Relaxed structures from a DFT study of Mg on Al's site in Al2O3 (R-3c)

They can include metastable forms and reference structures, such as a clean host or a free molecule. Learned potentials proposed many of the starting structures, and made any amorphous part.

A periodic cell (Al75MgO114, net moment 1 μB), relaxed in DD-r2SCAN (32.2% exact exchange):
190
Lattice="4.7188 10.8976 -4.2966 7.0782 -9.5354 -4.2966 -11.797 -1.3622 -4.2966" pbc="T T T"
O -0.723 -1.474 -11.819
O 1.631 0.104 -11.816
O -0.908 1.356 -11.814
Al -0.003 -0.003 -10.981
Al -0.006 -2.717 -10.514
Al -2.354 1.36 -10.495
Al 2.351 1.351 -10.508
O -1.637 -5.335 -9.669
O -3.81 -4.088 -9.668
O 0.907 -4.072 -9.692
O -1.646 -2.828 -9.677
O 3.08 -2.834 -9.665
O -4 -1.253 -9.664
O 0.718 -1.25 -9.669
O 5.439 -1.257 -9.66
O -1.446 0 -9.664
O 3.27 -0.006 -9.662
O -3.997 1.251 -9.664
O 0.721 1.251 -9.668
O -1.634 2.835 -9.659
O 3.066 2.819 -9.655
O -3.808 4.084 -9.667
O 0.913 4.088 -9.668
O -1.636 5.338 -9.662
O 5.425 1.25 -9.649
Al 0.005 -5.433 -8.86
Al -4.723 -5.454 -8.831
Al -2.363 -1.358 -8.83
Al 2.351 -1.364 -8.83
Al 7.082 -1.361 -8.831
Al 4.646 2.628 -8.754
Al -4.715 2.724 -8.822
Al 0 2.722 -8.83
Al -2.361 6.81 -8.826
Al -4.721 -8.176 -8.357
Al -2.384 -4.076 -8.365
Al 2.353 -4.079 -8.352
Al -0.001 0.004 -8.359
Al 9.436 -0.003 -8.355
Al 2.345 4.094 -8.362
Al -4.72 8.171 -8.356
Al -4.72 -0.001 -8.348
Al 4.719 -0.036 -8.35
Al -2.356 4.086 -8.348
O -0.93 -9.545 -7.516
O -3.087 -8.287 -7.516
O -5.44 -6.702 -7.514
O -0.731 -6.696 -7.505
O -3.278 -5.448 -7.52
O 1.356 -5.365 -7.542
O -5.444 -4.198 -7.516
O -0.768 -4.151 -7.53
O 3.989 -4.199 -7.511
O -3.094 -2.605 -7.519
O 1.628 -2.6 -7.521
O 6.355 -2.61 -7.517
O -5.637 -1.365 -7.517
O 3.802 -1.374 -7.512
O 8.522 -1.363 -7.52
O -0.922 -1.349 -7.52
O -3.085 -0.103 -7.514
O 1.634 -0.109 -7.518
O 6.354 -0.111 -7.515
O 3.99 1.443 -7.495
O -5.441 1.472 -7.516
O -0.717 1.472 -7.525
O 8.723 1.464 -7.503
O -3.273 2.726 -7.516
O 1.451 2.724 -7.517
O 6.154 2.723 -7.511
O -5.441 3.976 -7.517
O -0.715 3.979 -7.523
O 3.997 3.971 -7.533
O 8.742 3.969 -7.492
O -7.803 5.559 -7.528
O -3.084 5.556 -7.515
O 1.636 5.561 -7.521
O -5.633 6.811 -7.527
O -0.915 6.807 -7.516
O -3.085 8.059 -7.516
Mg 2.432 -6.784 -6.805
Al -7.07 -6.807 -6.67
Al -2.372 -6.816 -6.684
Al -4.726 -2.722 -6.678
Al -0.008 -2.693 -6.687
Al 4.719 -2.737 -6.676
Al 9.439 -2.721 -6.687
Al -7.076 1.357 -6.677
Al -2.353 1.369 -6.68
Al 2.349 1.355 -6.669
Al 7.083 1.359 -6.679
Al 0 5.449 -6.679
Al 4.719 5.448 -6.679
Al -4.723 5.45 -6.68
Al -2.361 9.532 -6.684
Al -0.06 -5.359 -6.294
Al 2.349 -9.514 -6.196
Al 4.715 -5.461 -6.203
Al -4.72 -5.444 -6.208
Al -7.082 -1.366 -6.205
Al -2.372 -1.354 -6.203
Al 2.362 -1.366 -6.205
Al 7.074 -1.364 -6.206
Al -9.437 2.725 -6.206
Al -4.716 2.724 -6.198
Al 0.009 2.728 -6.212
Al 4.732 2.72 -6.172
Al -2.361 6.806 -6.203
Al 2.361 6.812 -6.208
Al 7.085 6.812 -6.205
O 5.64 -6.817 -5.362
O 7.807 -5.561 -5.364
O -1.645 -5.55 -5.379
O -8.715 -3.977 -5.368
O -3.999 -3.974 -5.369
O 0.708 -3.975 -5.374
O 5.44 -3.979 -5.365
O -6.169 -2.728 -5.369
O -1.452 -2.715 -5.368
O 3.269 -2.726 -5.364
O -8.718 -1.476 -5.37
O -4.003 -1.468 -5.363
O 0.722 -1.471 -5.37
O 5.439 -1.476 -5.368
O -6.364 0.103 -5.379
O -1.634 0.111 -5.369
O 3.081 0.107 -5.366
O -8.526 1.363 -5.365
O -3.808 1.367 -5.357
O 0.92 1.363 -5.37
O 5.634 1.357 -5.361
O -6.356 2.613 -5.366
O -1.617 2.613 -5.4
O 3.088 2.616 -5.371
O -3.999 4.196 -5.359
O 0.733 4.2 -5.376
O 5.443 4.197 -5.366
O -1.441 5.449 -5.37
O 3.277 5.444 -5.377
O 0.726 6.703 -5.37
O 5.446 6.695 -5.378
O 3.082 8.282 -5.372
O 0.911 9.538 -5.368
O 3.059 -8.086 -5.302
O 0.75 -6.781 -5.266
O 3.098 -5.551 -5.317
Al 4.725 -8.187 -4.531
Al -2.365 -4.078 -4.533
Al 2.359 -4.096 -4.539
Al -9.441 -0.004 -4.535
Al -4.736 0.001 -4.516
Al 0.004 -0.001 -4.532
Al 4.717 -0.008 -4.528
Al -2.336 4.077 -4.53
Al 2.361 4.086 -4.532
Al 4.72 8.172 -4.54
Al -4.723 -2.726 -4.054
Al -0.004 -2.725 -4.058
Al 4.715 -2.731 -4.054
Al -7.09 1.355 -4.054
Al -2.338 1.361 -4.063
Al 2.361 1.359 -4.051
Al 4.721 5.447 -4.055
Al 0.011 5.457 -4.056
Al 2.437 -6.83 -4.046
O 1.62 -5.374 -3.25
O -2.93 2.852 -3.261
O -0.914 -4.091 -3.224
O 3.801 -4.086 -3.203
O -3.082 -2.834 -3.221
O 1.633 -2.849 -3.222
O -5.444 -1.277 -3.21
O -0.725 -1.254 -3.222
O 3.994 -1.256 -3.22
O -3.277 0.014 -3.212
O 1.451 -0.009 -3.224
O -5.508 1.178 -3.209
O -0.701 1.245 -3.226
O 3.994 1.25 -3.222
O 1.643 2.834 -3.221
O -0.87 4.115 -3.213
O 3.81 4.085 -3.22
O 1.649 5.342 -3.225
Al -2.367 -1.356 -2.385
Al 2.358 -1.369 -2.386
Al 0.001 2.73 -2.389
Al 0.002 0 -1.913
O 0.913 -1.366 -1.079
O -1.635 -0.113 -1.074
O 0.726 1.469 -1.075

A periodic cell (Al75MgO114, charge -1), relaxed in DD-r2SCAN (32.2% exact exchange):
190
Lattice="4.7188 10.8976 -4.2966 7.0782 -9.5354 -4.2966 -11.797 -1.3622 -4.2966" pbc="T T T"
O -0.727 -1.473 -11.81
O 1.635 0.11 -11.816
O -0.914 1.364 -11.818
Al 0 0 -10.979
Al 0.002 -2.725 -10.503
Al -2.358 1.363 -10.505
Al 2.359 1.362 -10.508
O -1.639 -5.337 -9.665
O -3.807 -4.078 -9.66
O 0.912 -4.09 -9.667
O -1.634 -2.833 -9.666
O 3.079 -2.836 -9.672
O -3.989 -1.251 -9.671
O 0.723 -1.254 -9.67
O 5.442 -1.251 -9.671
O -1.445 -0.001 -9.671
O 3.273 -0.001 -9.675
O -3.99 1.254 -9.667
O 0.721 1.251 -9.675
O 5.442 1.253 -9.67
O -1.637 2.838 -9.672
O 3.082 2.835 -9.675
O -3.805 4.086 -9.668
O 0.912 4.086 -9.67
O -1.639 5.341 -9.667
Al -0.002 -5.453 -8.833
Al -4.723 -5.442 -8.825
Al -2.357 -1.361 -8.828
Al 2.359 -1.36 -8.83
Al 7.074 -1.361 -8.828
Al -4.718 2.722 -8.83
Al 0.001 2.722 -8.83
Al 4.716 2.723 -8.83
Al -2.362 6.814 -8.833
Al -4.717 -8.168 -8.36
Al -2.358 -4.088 -8.355
Al 2.358 -4.086 -8.357
Al -4.722 -0.008 -8.353
Al 0.006 0.003 -8.352
Al 4.712 0.003 -8.352
Al 9.437 0.002 -8.355
Al -2.359 4.087 -8.357
Al 2.359 4.079 -8.352
Al -4.725 8.172 -8.36
O -0.914 -9.537 -7.52
O -3.082 -8.283 -7.52
O -5.445 -6.701 -7.513
O -0.722 -6.702 -7.521
O 1.446 -5.45 -7.52
O -3.272 -5.445 -7.514
O -5.443 -4.201 -7.516
O -0.721 -4.198 -7.52
O 3.991 -4.196 -7.519
O -3.073 -2.618 -7.516
O 1.635 -2.619 -7.522
O 6.355 -2.612 -7.519
O -5.596 -1.387 -7.523
O -0.911 -1.362 -7.52
O 3.81 -1.379 -7.543
O 8.521 -1.352 -7.516
O -3.081 -0.112 -7.519
O 1.64 -0.115 -7.532
O 6.353 -0.108 -7.52
O -5.426 1.477 -7.516
O -0.741 1.476 -7.543
O 3.997 1.478 -7.532
O 8.714 1.475 -7.52
O -3.271 2.728 -7.519
O 1.439 2.722 -7.532
O 6.169 2.726 -7.522
O -5.442 3.977 -7.52
O -0.727 3.98 -7.522
O 4.007 3.989 -7.543
O 8.715 3.978 -7.52
O -7.798 5.56 -7.516
O -3.084 5.558 -7.52
O 1.635 5.556 -7.52
O -5.632 6.808 -7.513
O -0.917 6.809 -7.52
O -3.085 8.062 -7.521
Al -7.08 -6.81 -6.683
Al -2.36 -6.812 -6.683
Al 2.36 -6.811 -6.683
Al -4.71 -2.73 -6.682
Al 0.003 -2.725 -6.68
Al 4.718 -2.722 -6.683
Al 9.437 -2.714 -6.682
Al -7.071 1.358 -6.686
Al -2.358 1.361 -6.683
Al 7.076 1.365 -6.68
Al -4.719 5.447 -6.683
Al -0.002 5.446 -6.68
Al 4.716 5.447 -6.683
Al -2.36 9.535 -6.683
Al 2.359 1.362 -6.631
Al 2.357 -9.533 -6.206
Al -4.721 -5.452 -6.206
Al -0.001 -5.451 -6.208
Al 4.718 -5.446 -6.208
Al -7.065 -1.351 -6.215
Al -2.355 -1.362 -6.203
Al 2.364 -1.359 -6.212
Al 7.074 -1.359 -6.203
Al -9.455 2.73 -6.215
Al -4.716 2.723 -6.208
Al 0 2.718 -6.212
Al 4.712 2.727 -6.212
Al -2.362 6.812 -6.208
Al 2.357 6.806 -6.203
Al 7.075 6.809 -6.208
O 3.085 -8.063 -5.37
O 0.916 -6.813 -5.375
O 5.629 -6.807 -5.37
O -1.639 -5.559 -5.375
O 3.082 -5.559 -5.371
O -8.717 -3.981 -5.37
O -3.997 -3.98 -5.37
O 0.721 -3.983 -5.371
O 5.439 -3.975 -5.369
O -6.162 -2.724 -5.369
O -1.449 -2.732 -5.374
O 3.271 -2.732 -5.375
O -8.716 -1.476 -5.371
O -3.989 -1.476 -5.363
O 0.72 -1.485 -5.376
O 5.442 -1.473 -5.37
O -1.638 0.109 -5.37
O 3.118 0.077 -5.429
O 0.866 1.347 -5.429
O -8.522 1.363 -5.371
O -3.803 1.362 -5.369
O 5.644 1.366 -5.376
O -6.351 2.615 -5.37
O -1.643 2.619 -5.375
O 3.093 2.662 -5.429
O -3.997 4.197 -5.371
O 0.713 4.205 -5.376
O 5.448 4.199 -5.375
O 3.272 5.45 -5.37
O -1.451 5.453 -5.371
O 0.717 6.706 -5.374
O 5.44 6.698 -5.369
O 3.075 8.278 -5.363
O 0.91 9.537 -5.37
O 7.791 -5.544 -5.345
O -6.338 0.111 -5.345
Al 4.722 -8.173 -4.536
Al -2.36 -4.09 -4.532
Al 2.356 -4.087 -4.534
Al -9.438 0 -4.544
Al -4.711 -0.001 -4.528
Al 0.023 0.009 -4.535
Al 4.699 0.015 -4.535
Al -2.359 4.088 -4.534
Al 2.355 4.062 -4.535
Al 4.714 8.166 -4.528
Al 2.359 -6.812 -4.06
Al -4.722 -2.726 -4.059
Al -0.006 -2.719 -4.056
Al 4.716 -2.717 -4.061
Al -7.075 1.357 -4.063
Al -2.352 1.36 -4.061
Al 0.007 5.45 -4.056
Al 4.713 5.443 -4.061
Mg 2.359 1.362 -3.995
O 1.638 -5.343 -3.223
O -0.917 -4.088 -3.222
O 3.805 -4.088 -3.223
O 1.632 -2.851 -3.22
O -3.09 -2.842 -3.219
O -5.44 -1.255 -3.217
O -0.763 -1.272 -3.226
O 3.993 -1.259 -3.221
O 1.371 -0.091 -3.189
O -3.277 0.002 -3.219
O 4.111 1.233 -3.189
O -5.44 1.254 -3.216
O -0.728 1.257 -3.221
O -3.084 2.834 -3.223
O 1.595 2.944 -3.189
O -0.926 4.098 -3.22
O 3.812 4.088 -3.221
O 1.639 5.382 -3.226
Al -2.369 -1.368 -2.386
Al 2.351 -1.367 -2.39
Al -0.001 2.733 -2.39
Al 0.002 -0.018 -1.919
O -1.638 -0.113 -1.072
O 0.72 1.474 -1.075
O 0.905 -1.378 -1.049

A periodic cell (Al75MgO114, charge -1), relaxed in r2SCAN:
190
Lattice="4.7594 10.9914 -4.332 7.1392 -9.6175 -4.332 -11.8986 -1.3739 -4.332" pbc="T T T"
O -0.733 -1.486 -11.907
O 1.649 0.111 -11.913
O -0.922 1.376 -11.915
Al 0 0 -11.072
Al 0.003 -2.748 -10.587
Al -2.379 1.375 -10.589
Al 2.379 1.374 -10.592
O 3.105 -2.861 -9.752
O -4.023 -1.261 -9.751
O 5.489 -1.262 -9.751
O -1.458 -0.002 -9.751
O 3.302 -0.001 -9.754
O 0.728 1.262 -9.754
O -1.651 2.862 -9.752
O 3.108 2.86 -9.754
O -1.653 -5.383 -9.745
O -3.839 -4.114 -9.739
O 0.92 -4.125 -9.746
O -1.648 -2.858 -9.746
O 0.729 -1.264 -9.75
O -4.025 1.265 -9.747
O 5.489 1.264 -9.75
O -3.838 4.122 -9.747
O 0.92 4.122 -9.75
O -1.653 5.387 -9.746
Al -4.764 -5.489 -8.899
Al -0.002 -5.5 -8.907
Al -2.377 -1.372 -8.903
Al 2.38 -1.372 -8.905
Al 7.135 -1.372 -8.903
Al -4.759 2.745 -8.905
Al 0.001 2.746 -8.905
Al 4.756 2.747 -8.905
Al -2.383 6.873 -8.907
Al -4.757 -8.238 -8.426
Al -2.378 -4.123 -8.422
Al 2.378 -4.122 -8.423
Al -4.763 -0.008 -8.419
Al 0.006 0.003 -8.419
Al 4.753 0.004 -8.419
Al 9.518 0.003 -8.422
Al -2.379 4.123 -8.423
Al 2.379 4.114 -8.419
Al -4.766 8.243 -8.426
O -0.922 -9.619 -7.581
O -3.109 -8.355 -7.581
O -5.492 -6.758 -7.574
O -0.728 -6.76 -7.583
O -3.301 -5.492 -7.575
O 1.459 -5.497 -7.582
O -5.49 -4.237 -7.578
O -0.727 -4.234 -7.582
O 4.025 -4.233 -7.581
O -3.099 -2.64 -7.578
O 1.649 -2.642 -7.584
O 6.41 -2.634 -7.581
O -5.645 -1.399 -7.584
O -0.919 -1.373 -7.582
O 3.843 -1.391 -7.605
O 8.594 -1.364 -7.578
O -3.107 -0.113 -7.581
O 1.655 -0.116 -7.594
O 6.408 -0.109 -7.582
O -5.473 1.49 -7.578
O -0.747 1.489 -7.605
O 4.031 1.491 -7.594
O 8.789 1.488 -7.582
O 1.452 2.746 -7.594
O 6.222 2.749 -7.584
O -3.299 2.751 -7.581
O -5.489 4.011 -7.582
O -0.733 4.014 -7.584
O 4.042 4.024 -7.605
O 8.79 4.012 -7.582
O -7.865 5.608 -7.578
O -3.111 5.606 -7.582
O 1.649 5.604 -7.582
O -5.68 6.866 -7.574
O -0.925 6.868 -7.582
O -3.111 8.132 -7.583
Al -7.141 -6.869 -6.74
Al -2.38 -6.87 -6.74
Al 2.381 -6.869 -6.74
Al -4.751 -2.753 -6.739
Al 0.003 -2.748 -6.737
Al 4.759 -2.746 -6.741
Al 9.518 -2.737 -6.739
Al -7.132 1.369 -6.744
Al -2.378 1.373 -6.741
Al 2.379 1.374 -6.687
Al 7.137 1.377 -6.737
Al -4.76 5.494 -6.74
Al -0.002 5.492 -6.737
Al 4.757 5.494 -6.741
Al -2.381 9.617 -6.74
Al 2.378 -9.615 -6.255
Al -4.761 -5.499 -6.255
Al -0.001 -5.498 -6.257
Al 4.759 -5.492 -6.257
Al -7.126 -1.362 -6.265
Al -2.375 -1.373 -6.252
Al 2.385 -1.37 -6.261
Al 7.135 -1.37 -6.252
Al -4.757 2.746 -6.257
Al 0 2.741 -6.261
Al -9.536 2.754 -6.265
Al 4.753 2.751 -6.261
Al -2.382 6.871 -6.257
Al 2.377 6.865 -6.252
Al 7.136 6.867 -6.257
O 3.144 0.078 -5.473
O 0.874 1.36 -5.473
O 3.119 2.684 -5.473
O 3.111 -8.132 -5.414
O 0.924 -6.872 -5.42
O 5.677 -6.866 -5.414
O -1.653 -5.607 -5.419
O 3.108 -5.607 -5.415
O 7.858 -5.592 -5.389
O -8.792 -4.015 -5.414
O -4.031 -4.014 -5.414
O 0.727 -4.017 -5.415
O 5.486 -4.009 -5.414
O -1.461 -2.755 -5.419
O 3.299 -2.755 -5.42
O -6.216 -2.747 -5.413
O -8.791 -1.488 -5.416
O -4.023 -1.489 -5.407
O 0.726 -1.497 -5.42
O 5.489 -1.486 -5.414
O -6.393 0.112 -5.389
O -1.652 0.11 -5.414
O -8.595 1.375 -5.416
O -3.836 1.374 -5.414
O 5.692 1.377 -5.42
O -6.406 2.637 -5.414
O -1.657 2.641 -5.42
O -4.031 4.233 -5.415
O 0.72 4.241 -5.42
O 5.495 4.235 -5.42
O -1.464 5.5 -5.415
O 3.301 5.497 -5.414
O 0.723 6.764 -5.419
O 5.487 6.756 -5.414
O 3.101 8.35 -5.407
O 0.918 9.619 -5.414
Al 4.763 -8.243 -4.575
Al -2.38 -4.126 -4.571
Al 2.377 -4.122 -4.573
Al -9.519 0 -4.584
Al -4.752 -0.001 -4.567
Al 0.023 0.01 -4.575
Al 4.738 0.016 -4.575
Al -2.379 4.124 -4.573
Al 2.376 4.096 -4.575
Al 4.754 8.236 -4.567
Al 2.38 -6.871 -4.091
Al -4.762 -2.75 -4.09
Al -0.006 -2.742 -4.087
Al 4.756 -2.741 -4.092
Al -7.136 1.369 -4.094
Al -2.372 1.372 -4.092
Al 0.008 5.497 -4.087
Al 4.754 5.489 -4.092
Mg 2.379 1.374 -4.025
O -0.769 -1.283 -3.252
O 1.653 5.429 -3.252
O 1.652 -5.389 -3.249
O -0.925 -4.123 -3.249
O 3.838 -4.123 -3.25
O -3.117 -2.867 -3.246
O 1.646 -2.876 -3.246
O -5.486 -1.266 -3.243
O 4.027 -1.27 -3.248
O 1.382 -0.091 -3.214
O -3.305 0.002 -3.246
O 4.146 1.243 -3.214
O -5.487 1.265 -3.242
O -0.734 1.268 -3.248
O -3.11 2.858 -3.25
O 1.609 2.97 -3.214
O -0.934 4.133 -3.246
O 3.844 4.122 -3.248
Al -2.39 -1.38 -2.407
Al 2.371 -1.378 -2.412
Al 0 2.757 -2.412
Al 0.003 -0.018 -1.933
O 0.913 -1.39 -1.057
O -1.652 -0.114 -1.081
O 0.726 1.487 -1.084

A periodic cell (Al75MgO114, charge +1, net moment 2 μB), relaxed in HSEsol:
190
Lattice="4.73 10.9236 -4.3021 7.0951 -9.5581 -4.3021 -11.8251 -1.3654 -4.3021" pbc="T T T"
O 1.51 -0.015 -12.022
O -0.739 -1.491 -11.82
O -0.915 1.36 -11.829
Al -0.07 -0.017 -10.959
Al -0.006 -2.739 -10.505
Al -2.376 1.373 -10.521
Al 2.4 1.444 -10.421
O -1.641 -5.339 -9.678
O -3.816 -4.094 -9.681
O 0.917 -4.087 -9.663
O -1.647 -2.836 -9.678
O 3.088 -2.848 -9.674
O -4.007 -1.254 -9.683
O 0.721 -1.251 -9.691
O 5.438 -1.258 -9.679
O -1.453 0.008 -9.671
O 3.241 -0.012 -9.667
O -4.006 1.246 -9.688
O 0.739 1.239 -9.713
O 5.427 1.258 -9.703
O -1.638 2.841 -9.685
O 3.121 2.886 -9.675
O -3.824 4.089 -9.666
O 0.924 4.095 -9.689
O -1.64 5.34 -9.683
Al -4.734 2.702 -8.87
Al -4.731 -5.462 -8.847
Al -0.039 -5.398 -8.78
Al -2.372 -1.364 -8.837
Al 2.356 -1.378 -8.828
Al 7.09 -1.364 -8.846
Al 0.003 2.737 -8.85
Al 4.754 2.742 -8.828
Al -2.337 6.81 -8.845
Al -4.728 -8.192 -8.364
Al -2.379 -4.081 -8.362
Al 2.373 -4.099 -8.352
Al -4.73 -0.01 -8.366
Al 4.723 -0.001 -8.356
Al 9.446 0 -8.369
Al -2.358 4.092 -8.372
Al 2.371 4.118 -8.358
Al -4.672 8.093 -8.414
Al 0.003 -0.009 -8.349
O -1.102 -9.744 -7.485
O -3.084 -8.331 -7.52
O -5.45 -6.717 -7.529
O -0.753 -6.615 -7.51
O 1.446 -5.462 -7.538
O -3.294 -5.448 -7.531
O -5.457 -4.21 -7.528
O -0.735 -4.161 -7.519
O 4.01 -4.208 -7.527
O -3.093 -2.612 -7.524
O 1.641 -2.618 -7.524
O 6.37 -2.617 -7.533
O -5.644 -1.376 -7.543
O -0.919 -1.359 -7.526
O 3.81 -1.368 -7.526
O 8.537 -1.365 -7.53
O -3.086 -0.111 -7.53
O 1.637 -0.114 -7.527
O 6.367 -0.108 -7.537
O -5.443 1.479 -7.539
O -0.708 1.478 -7.543
O 4.004 1.481 -7.536
O 8.739 1.477 -7.526
O -3.263 2.719 -7.545
O 1.456 2.729 -7.548
O 6.18 2.733 -7.528
O -5.479 3.973 -7.489
O -0.718 3.984 -7.536
O 4.011 3.989 -7.521
O 8.739 3.987 -7.524
O -7.821 5.567 -7.521
O -3.093 5.557 -7.529
O 1.64 5.579 -7.522
O -5.645 6.805 -7.532
O -0.918 6.825 -7.53
O -3.092 8.044 -7.525
Al -7.089 -6.827 -6.699
Al -2.372 -6.792 -6.703
Al 2.376 -6.826 -6.694
Al -4.731 -2.733 -6.692
Al -0.001 -2.714 -6.68
Al 4.733 -2.732 -6.694
Al 9.452 -2.729 -6.689
Al -7.109 1.322 -6.701
Al -2.334 1.347 -6.696
Al 2.365 1.365 -6.694
Al 7.094 1.361 -6.696
Al -4.725 5.469 -6.663
Al 0.003 5.462 -6.692
Al 4.728 5.466 -6.694
Al -2.381 9.513 -6.676
Al -4.617 2.723 -6.26
Al 2.367 -9.547 -6.227
Al -4.73 -5.457 -6.218
Al -0.012 -5.455 -6.192
Al 4.735 -5.463 -6.212
Al -7.075 -1.367 -6.229
Al -2.373 -1.367 -6.206
Al 2.369 -1.367 -6.209
Al 7.094 -1.366 -6.217
Al -9.459 2.733 -6.216
Al 0.007 2.737 -6.218
Al 4.728 2.732 -6.211
Al -2.363 6.807 -6.209
Al 2.361 6.828 -6.21
Al 7.094 6.817 -6.22
O -6.325 2.777 -5.534
O 3.094 -8.081 -5.364
O 0.923 -6.822 -5.376
O 5.653 -6.829 -5.376
O -1.651 -5.551 -5.357
O 3.092 -5.572 -5.379
O 7.823 -5.575 -5.374
O -8.721 -4.001 -5.391
O -4.011 -3.981 -5.375
O 0.725 -3.98 -5.37
O 5.455 -3.986 -5.378
O -6.18 -2.733 -5.379
O -1.448 -2.718 -5.364
O 3.281 -2.734 -5.374
O -8.726 -1.498 -5.402
O -4.013 -1.472 -5.374
O 0.728 -1.475 -5.372
O 5.454 -1.481 -5.387
O -6.347 0.125 -5.43
O -1.634 0.111 -5.383
O 3.088 0.112 -5.385
O -8.557 1.363 -5.429
O -3.797 1.366 -5.385
O 0.919 1.366 -5.386
O 5.648 1.366 -5.384
O -1.634 2.616 -5.386
O 3.088 2.621 -5.382
O -3.986 4.208 -5.384
O 0.726 4.211 -5.385
O 5.453 4.212 -5.375
O -1.442 5.457 -5.378
O 3.281 5.461 -5.373
O 0.721 6.718 -5.376
O 5.457 6.716 -5.364
O 3.087 8.304 -5.372
O 0.909 9.56 -5.381
Al -9.453 0.01 -4.605
Al 4.732 -0.006 -4.556
Al 4.731 -8.194 -4.544
Al -2.373 -4.081 -4.533
Al 2.368 -4.098 -4.544
Al -4.744 0.018 -4.544
Al 0.004 0.003 -4.548
Al -2.35 4.093 -4.536
Al 2.357 4.092 -4.544
Al 4.709 8.176 -4.516
Al 2.373 -6.825 -4.066
Al -4.733 -2.718 -4.063
Al -0.001 -2.729 -4.056
Al 4.735 -2.738 -4.069
Al -2.364 1.362 -4.059
Al 2.363 1.368 -4.073
Al 0.005 5.467 -4.063
Al 4.709 5.455 -4.07
Mg -7.165 1.287 -3.924
O 1.641 -5.346 -3.224
O -0.917 -4.089 -3.214
O 3.811 -4.1 -3.226
O -3.094 -2.841 -3.222
O 1.637 -2.832 -3.208
O -0.714 -1.253 -3.213
O 4.018 -1.261 -3.242
O -5.483 -1.246 -3.233
O -3.264 -0.016 -3.233
O 1.448 0.002 -3.228
O 4.004 1.236 -3.248
O -5.367 1.262 -3.228
O -0.72 1.257 -3.231
O -3.073 2.848 -3.227
O 1.634 2.845 -3.243
O -0.911 4.102 -3.227
O 3.824 4.089 -3.222
O 1.646 5.349 -3.227
Al -2.366 -1.367 -2.39
Al 2.393 -1.352 -2.427
Al 0.002 2.74 -2.397
Al -0.017 0.016 -1.929
O -1.64 -0.114 -1.072
O 0.722 1.477 -1.086
O 0.907 -1.346 -1.041
